Relaxed structures from a DFT study of H at the (21-31) twin boundary in hcp Ru

They can include metastable forms and reference structures, such as a clean host or a free molecule. Learned potentials proposed many of the starting structures, and made any amorphous part.

A bicrystal and its third vector (HRu168), relaxed in r2SCAN:
169
Lattice="8.6692 6.1701 0.0069 -6.474 6.1701 -0.0113 0.0299 -0.0143 24.8875" pbc="T T T"
Ru -2.412 6.274 0.561
Ru 2.636 6.275 0.572
Ru 7.684 6.274 0.571
Ru -1.911 2.558 0.907
Ru 3.136 2.557 0.914
Ru 1.71 8.728 0.914
Ru -0.529 4.717 1.592
Ru 4.517 4.717 1.603
Ru 3.092 10.888 1.591
Ru 0.557 2.305 1.69
Ru -0.869 8.475 1.689
Ru 4.179 8.476 1.689
Ru -3.011 4.41 2.398
Ru 2.036 4.41 2.405
Ru 0.61 10.58 2.404
Ru -4.11 6.791 2.503
Ru 0.937 6.791 2.514
Ru 5.985 6.791 2.512
Ru -0.154 0.361 3.256
Ru -1.58 6.531 3.252
Ru 3.467 6.531 3.262
Ru -1.24 2.755 3.472
Ru 3.808 2.755 3.479
Ru 2.381 8.925 3.478
Ru 1.279 2.461 4.164
Ru -0.147 8.631 4.164
Ru 4.9 8.631 4.163
Ru -4.86 4.865 4.252
Ru 0.189 4.866 4.26
Ru 5.236 4.865 4.27
Ru -2.335 4.575 4.989
Ru 2.713 4.574 4.996
Ru 1.285 10.744 4.995
Ru -3.4 6.971 5.128
Ru 1.647 6.971 5.139
Ru 6.695 6.971 5.138
Ru 0.548 0.509 5.86
Ru -0.877 6.68 5.861
Ru 4.17 6.679 5.86
Ru -0.529 2.931 6.023
Ru -1.956 9.1 6.023
Ru 3.092 9.101 6.022
Ru 2.002 2.619 6.739
Ru 0.576 8.788 6.739
Ru 5.623 8.788 6.736
Ru -4.128 5.038 6.877
Ru 0.92 5.038 6.882
Ru 5.966 5.036 6.894
Ru -1.602 4.751 7.631
Ru 3.444 4.751 7.637
Ru 2.018 10.921 7.635
Ru -2.656 7.144 7.752
Ru 2.391 7.144 7.762
Ru 7.438 7.147 7.759
Ru -5.189 6.85 8.469
Ru 4.905 6.85 8.478
Ru -0.141 6.851 8.482
Ru 0.196 3.093 8.599
Ru -1.23 9.265 8.599
Ru 3.816 9.267 8.594
Ru -2.307 2.803 9.276
Ru 2.745 2.799 9.287
Ru 1.318 8.971 9.286
Ru -3.439 5.184 9.527
Ru 1.613 5.183 9.535
Ru 6.654 5.182 9.543
Ru -0.53 1.11 10.326
Ru -0.916 4.898 10.26
Ru 4.129 4.894 10.28
Ru 2.704 11.06 10.256
Ru -1.963 7.281 10.354
Ru 3.088 7.281 10.36
Ru -4.468 7.052 11.036
Ru 0.582 7.05 11.04
Ru 5.606 7.051 11.03
Ru 0.946 3.228 11.087
Ru -0.483 9.389 11.087
Ru 4.555 9.396 11.084
Ru -1.651 2.944 11.862
Ru 3.401 2.914 11.874
Ru 1.976 9.081 11.875
Ru -2.775 5.446 12.225
Ru 2.273 5.447 12.23
Ru 7.319 5.42 12.238
H 7.425 7.302 12.287
Ru -5.414 6.013 13.038
Ru -0.392 6.034 13.027
Ru 4.646 6.018 13.04
Ru 0.559 3.582 13.363
Ru -0.869 9.743 13.364
Ru 4.184 9.733 13.365
Ru -2.266 7.603 14.032
Ru 2.779 7.6 14.043
Ru -0.828 1.444 14.072
Ru -1.913 3.86 14.139
Ru 3.135 3.85 14.139
Ru 1.711 10.018 14.141
Ru 1.656 1.731 14.859
Ru 0.221 7.902 14.857
Ru 5.264 7.899 14.863
Ru -3.727 5.52 14.962
Ru 1.318 5.523 14.961
Ru 6.363 5.517 14.978
Ru -1.208 5.788 15.718
Ru 3.837 5.787 15.726
Ru 2.412 11.956 15.718
Ru -0.125 3.392 15.932
Ru -1.55 9.562 15.933
Ru 3.502 9.558 15.935
Ru -2.643 3.684 16.61
Ru 2.404 3.685 16.614
Ru 0.981 9.855 16.614
Ru 7.117 7.448 16.718
Ru -2.978 7.451 16.704
Ru 2.069 7.451 16.713
Ru 0.973 1.572 17.451
Ru -0.454 7.743 17.45
Ru 4.595 7.741 17.453
Ru -4.436 5.343 17.588
Ru 0.612 5.346 17.596
Ru 5.658 5.344 17.605
Ru -1.911 5.637 18.308
Ru 3.136 5.636 18.315
Ru 1.709 11.805 18.317
Ru -0.834 3.215 18.47
Ru 4.213 3.215 18.476
Ru 2.787 9.385 18.477
Ru -3.365 3.527 19.186
Ru 1.683 3.527 19.191
Ru 0.256 9.697 19.192
Ru -3.709 7.279 19.326
Ru 1.339 7.279 19.336
Ru 6.386 7.279 19.34
Ru 0.241 1.392 20.091
Ru -1.186 7.563 20.09
Ru 3.862 7.562 20.091
Ru -5.181 5.171 20.21
Ru -0.133 5.171 20.216
Ru 4.915 5.171 20.228
Ru -2.647 5.465 20.928
Ru 2.401 5.465 20.935
Ru 7.449 5.465 20.947
Ru -1.559 3.049 21.047
Ru 3.488 3.049 21.053
Ru 2.062 9.219 21.054
Ru 0.939 3.346 21.739
Ru -0.488 9.516 21.739
Ru 4.56 9.516 21.739
Ru -4.399 7.135 21.977
Ru 0.649 7.135 21.988
Ru 5.697 7.135 21.989
Ru -0.441 1.25 22.711
Ru -1.867 7.42 22.706
Ru 3.18 7.42 22.718
Ru -0.83 5.033 22.818
Ru 4.218 5.033 22.83
Ru 2.792 11.204 22.819
Ru -2.303 2.927 23.54
Ru 2.745 2.927 23.546
Ru -3.373 5.26 23.479
Ru 1.675 5.26 23.486
Ru 6.722 5.26 23.498
Ru 1.318 9.097 23.546
Ru 0.293 3.224 24.313
Ru -1.134 9.394 24.313
Ru 3.914 9.393 24.313
Ru -5.045 6.868 24.655
Ru 0.002 6.867 24.665
Ru 5.051 6.867 24.666

A bicrystal and its third vector (Ru56), relaxed in r2SCAN:
{"group": "P2_1", "cell": {"a": 5.048, "b": 24.866, "c": 6.333, "beta": 103.02}, "sites": [["Ru", "2a", 0.0037, 0.399, 0.8996], ["Ru", "2a", 0.016, 0.7291, 0.4238], ["Ru", "2a", 0.0556, 0.6166, 0.839], ["Ru", "2a", 0.062, 0.0564, 0.8572], ["Ru", "2a", 0.0877, 0.2232, 0.1841], ["Ru", "2a", 0.1051, 0.9033, 0.7145], ["Ru", "2a", 0.1344, 0.3326, 0.6016], ["Ru", "2a", 0.1451, 0.7933, 0.1294], ["Ru", "2a", 0.1673, 0.0539, 0.4792], ["Ru", "2a", 0.1716, 0.6266, 0.4532], ["Ru", "2a", 0.1956, 0.5089, 0.8825], ["Ru", "2a", 0.215, 0.1589, 0.8901], ["Ru", "2a", 0.2384, 0.9632, 0.4143], ["Ru", "2a", 0.2404, 0.3288, 0.2118], ["Ru", "2a", 0.2463, 0.7991, 0.7411], ["Ru", "2a", 0.2842, 0.432, 0.6265], ["Ru", "2a", 0.3004, 0.6879, 0.1574], ["Ru", "2a", 0.3051, 0.5231, 0.4729], ["Ru", "2a", 0.3093, 0.977, 0.0167], ["Ru", "2a", 0.3197, 0.1542, 0.4985], ["Ru", "2a", 0.3684, 0.2644, 0.9179], ["Ru", "2a", 0.38, 0.8601, 0.4461], ["Ru", "2a", 0.3891, 0.436, 0.2357], ["Ru", "2a", 0.3993, 0.6929, 0.7697], ["Ru", "2a", 0.4446, 0.5832, 0.1796], ["Ru", "2a", 0.4592, 0.0873, 0.2072], ["Ru", "2a", 0.4713, 0.2578, 0.5254], ["Ru", "2a", 0.4858, 0.8688, 0.0583]]}
